Relaxed surfaces of PdTe3 (P-3m1)

Miller indices refer to the conventional cell with roughly a = 8.2 Å, c = 5.4 Å. A slab's termination, or an adsorbate's site, needn't be the most stable one. Unless it was free, the lattice is the bulk crystal's, which may come from another functional.

A (0001) slab (6 Pd and 18 Te atoms), relaxed in r2SCAN+rVV10:
24
Lattice="8.348 0 0 -4.174 7.2296 0 0 0 22.4546" pbc="T T F"
Te 2.414 1.394 7.162
Te 5.934 1.394 7.162
Te 4.174 4.442 7.162
Te 0 4.82 7.334
Te 0 0 8.375
Pd -2.071 3.624 8.668
Pd 2.071 3.624 8.668
Pd 0 7.211 8.668
Te 4.174 2.41 10.115
Te 0 2.577 10.084
Te -1.942 5.941 10.084
Te 1.942 5.941 10.084
Te 0 4.82 12.34
Te 2.232 1.289 12.371
Te 6.116 1.289 12.371
Te 4.174 4.652 12.371
Pd 4.174 0.019 13.786
Pd 2.103 3.605 13.786
Pd 6.245 3.605 13.786
Te 0 0 14.079
Te 4.174 2.41 15.121
Te 0 2.787 15.293
Te -1.76 5.836 15.293
Te 1.76 5.836 15.293

A (01-12) slab (15 Pd and 45 Te atoms), relaxed in r2SCAN+rVV10 with the first 24 atoms held:
60
Lattice="8.348 0 0 0 15.3656 0 0 0 27.2455" pbc="T T F"
Te 0 8.557 11.622
Te 4.174 8.304 11.673
Te 0 3.519 11.853
Pd 4.174 3.519 11.853
Te 4.174 14.099 12.033
Te 0 13.845 12.084
Te 2.309 5.264 12.767
Te 6.039 5.264 12.767
Pd 2.087 0.117 13.076
Pd 6.261 0.117 13.076
Te 1.865 10.336 13.386
Te 6.483 10.336 13.386
Te 0 1.501 14.12
Te 4.174 1.754 14.068
Pd 0 12.081 14.299
Te 4.174 12.081 14.299
Te 4.174 7.042 14.53
Te 0 7.296 14.479
Te 1.865 13.826 15.213
Te 6.483 13.826 15.213
Pd 2.087 8.68 15.522
Pd 6.261 8.68 15.522
Te 2.309 3.533 15.832
Te 6.039 3.533 15.832
Te 4.174 12.267 7.242
Te 0 12.136 7.467
Pd 2.089 13.497 8.425
Pd 6.259 13.497 8.425
Te 1.688 8.485 8.487
Te 6.66 8.485 8.487
Te 0 14.944 9.095
Te 4.174 15.088 9.146
Te 4.174 10.137 9.271
Pd 0 10.331 9.522
Te 4.174 5.351 9.747
Te 0 5.458 9.662
Te 1.957 11.847 10.571
Te 6.391 11.847 10.571
Pd 2.087 6.894 10.66
Pd 6.261 6.894 10.66
Te 2.283 1.8 10.908
Te 6.065 1.8 10.908
Te 0 10.366 16.504
Pd 4.174 5.278 16.73
Te 0 0.407 16.893
Te 4.174 0.398 16.919
Te 4.174 9.711 16.876
Te 0 5.345 16.984
Te 2.366 7.086 17.66
Te 5.982 7.086 17.66
Pd 2.125 1.886 17.911
Pd 6.223 1.886 17.911
Te 1.815 12.213 18.248
Te 6.533 12.213 18.248
Te 4.174 3.479 18.824
Te 0 3.186 19.044
Pd 0 13.962 18.998
Te 4.174 13.793 19.315
Te 1.847 0.239 20.01
Te 6.501 0.239 20.01

A (01-11) slab (9 Pd and 27 Te atoms), relaxed in r2SCAN+rVV10 with the first 12 atoms held:
36
Lattice="8.348 0 0 -4.174 8.9051 0 0 0 25.8551" pbc="T T F"
Te 4.174 1.52 11.361
Te 0 1.29 11.48
Pd 2.087 3.137 11.984
Pd 6.261 3.137 11.984
Te 4.174 4.984 12.489
Te 0 4.754 12.608
Te -2.309 7.178 13.696
Te 2.309 7.178 13.696
Pd 0 0.202 14.095
Te 4.174 0.202 14.095
Te 1.865 2.131 14.494
Te 6.483 2.131 14.494
Te 0 7.3 7.258
Te 4.174 7.35 7.365
Pd -2.091 8.859 8.021
Pd 2.091 8.859 8.021
Te 0 1.554 8.214
Te 4.174 1.672 8.299
Te 2.323 4.147 9.409
Te 6.025 4.147 9.409
Te 0 5.979 9.77
Pd 4.174 6.109 9.87
Te -2.307 7.902 10.533
Te 2.307 7.902 10.533
Te 0 4.349 15.545
Te 4.174 4.559 15.503
Pd -2.118 6.098 16.16
Pd 2.118 6.098 16.16
Te 4.174 8.227 16.749
Te 0 7.43 17.217
Te 1.808 1.403 17.806
Te 6.54 1.403 17.806
Pd 0 3.285 18.084
Te -1.91 5.108 18.623
Te 1.91 5.108 18.623
Te 4.174 3.284 18.96

A (02-21) slab (12 Pd and 36 Te atoms), relaxed in r2SCAN+rVV10:
48
Lattice="8.348 0 0 -4.174 12.6649 0 0 0 23.7171" pbc="T T F"
Te 8.345 0.005 6.846
Te -0.002 7.918 7.206
Te 2.308 1.84 7.276
Te 6.038 1.838 7.281
Te -0.001 4.769 7.265
Te 4.173 7.953 7.462
Pd 4.172 0.011 7.578
Te 4.171 4.552 7.629
Pd 2.111 6.311 7.623
Pd 6.233 6.309 7.62
Te -1.899 10.825 7.673
Te 1.891 10.822 7.67
Te -0.002 8.87 10.303
Te 0 4.222 10.427
Pd 4.174 4.278 10.422
Te 2.31 6.219 10.377
Te 6.038 6.218 10.375
Te 4.171 8.775 10.42
Pd -2.098 10.621 10.374
Pd 2.097 10.621 10.373
Te 4.176 12.354 10.408
Te 0.002 12.443 10.476
Te 2.298 2.338 10.636
Te 6.048 2.338 10.638
Te -2.298 10.469 13.081
Te 2.3 10.469 13.079
Te -0.002 0.364 13.241
Te 4.172 0.453 13.309
Pd 2.098 2.186 13.343
Pd 6.251 2.186 13.344
Te 4.177 4.032 13.297
Te 2.31 6.589 13.342
Te 6.038 6.588 13.34
Pd 4.174 8.529 13.295
Te 0 8.585 13.29
Te 0.002 3.937 13.414
Te 1.899 1.982 16.045
Te 6.457 1.985 16.047
Pd 0.002 0.131 16.139
Pd -2.111 6.496 16.094
Pd 2.115 6.498 16.097
Te 4.177 8.255 16.088
Te 4.175 4.854 16.255
Te -2.308 10.967 16.441
Te 2.31 10.969 16.436
Te 0.002 4.889 16.511
Te 0.001 8.038 16.452
Te 4.177 0.137 16.871
